Relaxed surfaces of MgSeO7H6 (P213)

Miller indices refer to the conventional cell with roughly a = 8.3 Å. A slab's termination, or an adsorbate's site, needn't be the most stable one. Unless it was free, the lattice is the bulk crystal's, which may come from another functional.

A (110) slab with H2O added as an adsorbate (H50Mg8O57Se8), relaxed in r2SCAN with the first 98 atoms held:
123
Lattice="8.2819 0 0 0 11.7123 0 0 0 28.644" pbc="T T F"
H 1.299 11.429 6.441
H 8.08 4.659 6.572
H 1.158 1.226 6.749
O 0.676 0.369 6.776
H 1.176 4.256 7.147
O 0.534 5.005 7.083
H 6.457 0.958 7.169
O 2.119 2.725 7.291
H 7.711 9.1 7.939
O 7.191 9.926 7.945
O 6.589 1.018 8.12
O 3.726 0.802 8.356
H 6.389 9.685 8.432
H 5.684 1.021 8.491
O 0.617 7.725 8.61
Se 2.661 1.987 8.664
Mg 8.276 11.605 8.746
Mg 0.235 5.737 9
O 1.482 10.22 9.036
O 4.779 5.914 9.195
H 0.202 2.994 9.286
O 1.271 1.405 9.406
H 2.824 6.09 9.449
O 7.972 3.806 9.459
O 2.093 5.456 9.541
H 2.529 4.58 9.644
O 3.307 3.094 9.711
Se 1.34 8.726 9.729
O 2.844 8.164 10.062
H 3.123 10.849 10.099
H 7.523 3.588 10.296
O 7.147 6.257 10.391
O 5.946 9.143 10.449
Se 5.549 5.829 10.606
H 6.71 8.563 10.624
H 6.343 10.035 10.55
O 7.362 11.484 10.58
O 3.606 10.701 10.928
O 0.402 8.794 11.065
H 4.096 11.524 11.109
O 5.262 1.267 11.163
H 1.709 1.677 11.309
O 5.563 4.324 11.295
Mg 4.154 8.798 11.536
Se 6.806 0.923 11.643
O 7.749 2.238 11.668
Mg 4.063 2.914 11.662
H 8.203 6.124 11.842
O 4.948 6.871 11.754
O 2.37 1.8 12.01
H 0.511 10.466 12.229
H 0.797 7.265 12.328
O 3.095 4.531 12.503
O 0.544 6.354 12.557
H 1.874 1.751 12.846
H 3.529 5.359 12.76
O 2.63 8.58 13.014
O 0.994 10.833 12.988
O 6.771 0.204 13.13
H 6.464 4.302 13.055
H 2.323 4.482 13.089
H 1.753 10.227 13.054
H 5.894 10.269 13.09
O 5.135 9.663 13.156
H 6.015 7.034 13.298
H 7.67 3.425 13.384
O 4.685 2.43 13.587
O 7.236 4.254 13.641
H 4.938 1.519 13.816
H 4.652 10.03 13.915
O 6.511 6.984 14.134
H 4.062 2.661 14.302
O 0.807 1.914 14.39
Mg 8.204 5.87 14.482
O 3.608 6.546 14.476
Se 2.665 7.861 14.501
Mg 0.013 11.698 14.608
O 1.422 4.46 14.849
H 5.849 7.107 14.835
O 1.121 7.518 14.981
H 8.237 8.973 15.035
O 4.543 11.703 15.079
O 7.747 9.795 15.216
H 2.569 0.222 15.52
Se 1.408 2.955 15.538
O 3.221 9.013 15.564
H 2.202 10.461 15.594
O 1.805 11.354 15.695
O 3.006 2.527 15.753
H 3.382 5.196 15.848
H 7.264 9.648 16.045
O 6.985 0.62 16.082
Se 5.481 0.058 16.415
O 7.448 5.691 16.433
H 6.67 4.204 16.5
O 6.234 3.329 16.603
H 6.965 2.694 16.695
O 0.638 2.87 16.949
O 3.809 4.986 16.702
O 5.431 7.383 16.765
H 4.333 5.789 16.87
O 5.623 10.27 17.095
Mg 4.342 3.075 17.32
Se 6.872 6.865 17.449
Mg 4.141 8.887 17.401
O 4.762 1.034 17.555
H 1.538 7.81 17.628
O 7.943 8.074 17.61
H 2.261 10.798 17.699
O 2.454 7.767 17.977
H 3.604 11.405 18.126
H 1.835 2.811 18.162
O 3.061 10.593 18.206
O 2.683 2.762 18.666
O 6.456 6.229 18.912
H 2.353 7.658 18.927
H 5.662 4.686 19.045
H 2.683 1.897 19.084
O 5.065 3.905 19.109
H 5.39 7.618 19.396
O 4.803 8.41 19.377
H 4.333 4.172 19.672
H 5.303 9.115 19.799

A (110) slab with H2O added as an adsorbate (H50Mg8O57Se8), relaxed in r2SCAN with the first 98 atoms held:
123
Lattice="8.2819 0 0 0 11.7123 0 0 0 28.644" pbc="T T F"
H 1.299 11.429 6.441
H 8.08 4.659 6.572
H 1.158 1.226 6.749
O 0.676 0.369 6.776
H 1.176 4.256 7.147
O 0.534 5.005 7.083
H 6.457 0.958 7.169
O 2.119 2.725 7.291
H 7.711 9.1 7.939
O 7.191 9.926 7.945
O 6.589 1.018 8.12
O 3.726 0.802 8.356
H 6.389 9.685 8.432
H 5.684 1.021 8.491
O 0.617 7.725 8.61
Se 2.661 1.987 8.664
Mg 8.276 11.605 8.746
Mg 0.235 5.737 9
O 1.482 10.22 9.036
O 4.779 5.914 9.195
H 0.202 2.994 9.286
O 1.271 1.405 9.406
H 2.824 6.09 9.449
O 7.972 3.806 9.459
O 2.093 5.456 9.541
H 2.529 4.58 9.644
O 3.307 3.094 9.711
Se 1.34 8.726 9.729
O 2.844 8.164 10.062
H 3.123 10.849 10.099
H 7.523 3.588 10.296
O 7.147 6.257 10.391
O 5.946 9.143 10.449
Se 5.549 5.829 10.606
H 6.71 8.563 10.624
H 6.343 10.035 10.55
O 7.362 11.484 10.58
O 3.606 10.701 10.928
O 0.402 8.794 11.065
H 4.096 11.524 11.109
O 5.262 1.267 11.163
H 1.709 1.677 11.309
O 5.563 4.324 11.295
Mg 4.154 8.798 11.536
Se 6.806 0.923 11.643
O 7.749 2.238 11.668
Mg 4.063 2.914 11.662
H 8.203 6.124 11.842
O 4.948 6.871 11.754
O 2.37 1.8 12.01
H 0.511 10.466 12.229
H 0.797 7.265 12.328
O 3.095 4.531 12.503
O 0.544 6.354 12.557
H 1.874 1.751 12.846
H 3.529 5.359 12.76
O 2.63 8.58 13.014
O 0.994 10.833 12.988
O 6.771 0.204 13.13
H 6.464 4.302 13.055
H 2.323 4.482 13.089
H 1.753 10.227 13.054
H 5.894 10.269 13.09
O 5.135 9.663 13.156
H 6.015 7.034 13.298
H 7.67 3.425 13.384
O 4.685 2.43 13.587
O 7.236 4.254 13.641
H 4.938 1.519 13.816
H 4.652 10.03 13.915
O 6.511 6.984 14.134
H 4.062 2.661 14.302
O 0.807 1.914 14.39
Mg 8.204 5.87 14.482
O 3.608 6.546 14.476
Se 2.665 7.861 14.501
Mg 0.013 11.698 14.608
O 1.422 4.46 14.849
H 5.849 7.107 14.835
O 1.121 7.518 14.981
H 8.237 8.973 15.035
O 4.543 11.703 15.079
O 7.747 9.795 15.216
H 2.569 0.222 15.52
Se 1.408 2.955 15.538
O 3.221 9.013 15.564
H 2.202 10.461 15.594
O 1.805 11.354 15.695
O 3.006 2.527 15.753
H 3.382 5.196 15.848
H 7.264 9.648 16.045
O 6.985 0.62 16.082
Se 5.481 0.058 16.415
O 7.448 5.691 16.433
H 6.67 4.204 16.5
O 6.234 3.329 16.603
H 6.965 2.694 16.695
O 0.638 2.87 16.949
O 3.864 4.986 16.665
H 4.43 5.783 16.769
O 5.377 7.294 16.788
O 5.613 10.266 17.087
Mg 4.381 3.033 17.162
Mg 4.122 8.824 17.424
O 4.77 1.059 17.533
Se 6.778 6.733 17.537
H 2.287 10.825 17.564
H 1.608 7.825 17.925
O 7.787 7.963 17.872
O 2.536 7.546 18.012
H 2.476 6.579 18.093
H 1.246 4.259 18.154
O 2.956 10.442 18.154
H 3.518 11.198 18.384
O 1.678 4.844 18.807
O 6.302 5.905 18.869
O 4.304 3.771 19.076
H 4.979 4.479 19.118
H 5.986 9.082 19.148
H 3.443 4.21 19.211
O 5.11 8.7 19.304
H 0.981 5.058 19.436
H 5.294 7.802 19.618
